Relaxed crystal structures

Cs2B2S3O13 (P21/c), relaxed in r2SCAN+rVV10:
{"group": "P2_1/c", "cell": {"a": 14.514, "b": 6.683, "c": 12.409, "beta": 104.42}, "sites": [["Cs", "4e", 0.0087, 0.2222, 0.1414], ["Cs", "4e", 0.3836, 0.163, 0.2393], ["B", "4e", 0.2529, 0.641, 0.9831], ["B", "4e", 0.2589, 0.5425, 0.3769], ["S", "4e", 0.1795, 0.2386, 0.4565], ["S", "4e", 0.1901, 0.6829, 0.1675], ["S", "4e", 0.4181, 0.7416, 0.4593], ["O", "4e", 0.0901, 0.1888, 0.8895], ["O", "4e", 0.0968, 0.6524, 0.0952], ["O", "4e", 0.1844, 0.0174, 0.4273], ["O", "4e", 0.1954, 0.2333, 0.0743], ["O", "4e", 0.2038, 0.5197, 0.2576], ["O", "4e", 0.218, 0.673, 0.4396], ["O", "4e", 0.2097, 0.6237, 0.7181], ["O", "4e", 0.2633, 0.1701, 0.9177], ["O", "4e", 0.2675, 0.6282, 0.1071], ["O", "4e", 0.3467, 0.5885, 0.9628], ["O", "4e", 0.3582, 0.5926, 0.3742], ["O", "4e", 0.4483, 0.6493, 0.5669], ["O", "4e", 0.4892, 0.6778, 0.9098]]}

KBO2 (R-3c), relaxed in r2SCAN+rVV10:
{"group": "R-3c", "cell": {"a": 12.721, "c": 7.079}, "sites": [["K", "18e", 0.5608, 0, 0.25], ["B", "18e", 0.8865, 0, 0.25], ["O", "18e", 0.7832, 0, 0.25], ["O", "18e", 0.1086, 0, 0.25]]}

Li2B4O7 (I41cd), relaxed in r2SCAN+rVV10:
{"group": "I4_1cd", "cell": {"a": 9.399, "c": 10.249}, "sites": [["Li", "16b", 0.1496, 0.1654, 0.8519], ["B", "16b", 0.168, 0.0894, 0.2053], ["B", "16b", 0.9445, 0.1122, 0.0861], ["O", "16b", 0.2823, 0.1419, 0.2695], ["O", "16b", 0.0648, 0.1799, 0.1607], ["O", "16b", 0.1578, 0.9453, 0.1854], ["O", "8a", 0, 0, 0.0038]]}

Na2Al2O(BO3)2 (P-31c), relaxed in r2SCAN+rVV10:
{"group": "P-31c", "cell": {"a": 4.808, "c": 15.113}, "sites": [["Na", "2b", 0, 0, 0], ["Na", "2a", 0, 0, 0.25], ["Al", "4f", "1/3", "2/3", 0.1365], ["B", "4f", "2/3", "1/3", 0.1013], ["O", "12i", 0.3905, 0.3509, 0.1015], ["O", "2c", "1/3", "2/3", 0.25]]}

Si3(BO3)4 (I-43d), relaxed in r2SCAN+rVV10:
{"group": "I-43d", "cell": {"a": 10.072}, "sites": [["Si", "12a", 0.375, 0, 0.25], ["B", "16c", 0.184, 0.184, 0.184], ["O", "48e", 0.1022, 0.1605, 0.2892]]}

NaB3O5 (I-42d), relaxed in r2SCAN+rVV10:
{"group": "I-42d", "cell": {"a": 10.778, "c": 8.153}, "sites": [["Na", "8c", 0, 0, 0.2033], ["B", "8d", 0.0307, 0.25, 0.125], ["B", "16e", 0.2344, 0.1482, 0.066], ["O", "8d", 0.299, 0.25, 0.125], ["O", "16e", 0.1077, 0.1468, 0.0675], ["O", "16e", 0.2996, 0.0499, 0.0066]]}

NaB3O5 (I-42d), relaxed in r2SCAN:
{"group": "I-42d", "cell": {"a": 10.758, "c": 8.396}, "sites": [["Na", "8c", 0, 0, 0.2024], ["B", "8d", 0.029, 0.25, 0.125], ["B", "16e", 0.2334, 0.1488, 0.0649], ["O", "8d", 0.2981, 0.25, 0.125], ["O", "16e", 0.1065, 0.1468, 0.0691], ["O", "16e", 0.2991, 0.052, 0.0031]]}

KB3O5 (Cm), relaxed in r2SCAN+rVV10:
{"group": "Cm", "cell": {"a": 7.997, "b": 9.917, "c": 6.581, "beta": 108.19}, "sites": [["K", "4b", 0.2413, 0.2248, 0.5124], ["B", "2a", -0.0481, 0, 0.7509], ["B", "4b", 0.9003, 0.1354, 0.0647], ["B", "2a", 0.8491, 0, 0.3605], ["B", "4b", 0.1398, 0.1958, 0.9343], ["O", "2a", -0.1124, 0, -0.0533], ["O", "4b", 0.0582, 0.1206, 0.7546], ["O", "4b", 0.0786, 0.1889, 0.1056], ["O", "4b", 0.8698, 0.1191, 0.2686], ["O", "2a", 0.8063, 0, 0.5491], ["O", "4b", 0.775, 0.2253, 0.922]]}

NaB3O5 (Pnma), relaxed in r2SCAN+rVV10:
{"group": "Pnma", "cell": {"a": 12.624, "b": 10.071, "c": 7.453}, "sites": [["Na", "4a", 0, 0, 0], ["Na", "4b", 0, 0, 0.5], ["B", "4c", 0.1836, 0.25, 0.3973], ["B", "8d", 0.3419, 0.381, 0.2745], ["B", "4c", 0.5124, 0.25, 0.2576], ["B", "8d", 0.2301, 0.4767, 0.5118], ["O", "4c", 0.2986, 0.25, 0.3401], ["O", "8d", 0.1627, 0.3697, 0.5043], ["O", "8d", 0.3229, 0.4782, 0.4152], ["O", "8d", 0.4585, 0.3687, 0.2591], ["O", "4c", 0.1184, 0.25, 0.2394], ["O", "8d", 0.2969, 0.4131, 0.1049]]}

NaB3O5 (Pnma), relaxed in r2SCAN+rVV10:
{"group": "Pnma", "cell": {"a": 12.767, "b": 10.059, "c": 6.595}, "sites": [["Na", "4c", 0.2015, 0.25, 0.8768], ["Na", "4b", 0, 0, 0.5], ["B", "4c", 0.1851, 0.25, 0.3834], ["B", "8d", 0.3509, 0.3785, 0.2613], ["B", "4c", 0.5158, 0.25, 0.291], ["B", "8d", 0.2176, 0.4828, 0.4804], ["O", "4c", 0.3005, 0.25, 0.3308], ["O", "8d", 0.1624, 0.367, 0.5072], ["O", "8d", 0.3101, 0.4877, 0.38], ["O", "8d", 0.4634, 0.3682, 0.2842], ["O", "4c", 0.1235, 0.25, 0.1984], ["O", "8d", 0.3247, 0.3993, 0.0463]]}

NaB3O5 (Cm), relaxed in r2SCAN+rVV10:
{"group": "Cm", "cell": {"a": 7.982, "b": 9.644, "c": 6.315, "beta": 106.99}, "sites": [["Na", "4b", 0.2413, 0.2544, 0.5124], ["B", "2a", -0.004, 0, 0.7617], ["B", "4b", 0.949, 0.1398, 0.0807], ["B", "2a", 0.8867, 0, 0.3755], ["B", "4b", 0.1879, 0.1965, 0.9431], ["O", "2a", -0.0598, 0, -0.0323], ["O", "4b", 0.1012, 0.1235, 0.7557], ["O", "4b", 0.1281, 0.1932, 0.1256], ["O", "4b", 0.9092, 0.1244, 0.2874], ["O", "2a", 0.8394, 0, 0.569], ["O", "4b", 0.8279, 0.2298, 0.9258]]}

LiB3O5 (I-42d), relaxed in r2SCAN+rVV10:
{"group": "I-42d", "cell": {"a": 9.771, "c": 9.599}, "sites": [["Li", "8c", 0, 0, 0.1507], ["B", "8d", 0.0316, 0.25, 0.125], ["B", "16e", 0.255, 0.1492, 0.0549], ["O", "8d", 0.3264, 0.25, 0.125], ["O", "16e", 0.1153, 0.1431, 0.0622], ["O", "16e", 0.3232, 0.0553, 0.9772]]}

LiB3O5 (I-42d), relaxed in r2SCAN:
{"group": "I-42d", "cell": {"a": 9.792, "c": 9.673}, "sites": [["Li", "8c", 0, 0, 0.1526], ["B", "8d", 0.0304, 0.25, 0.125], ["B", "16e", 0.2536, 0.1495, 0.0553], ["O", "8d", 0.3246, 0.25, 0.125], ["O", "16e", 0.1142, 0.1428, 0.0637], ["O", "16e", 0.3219, 0.0564, 0.9772]]}
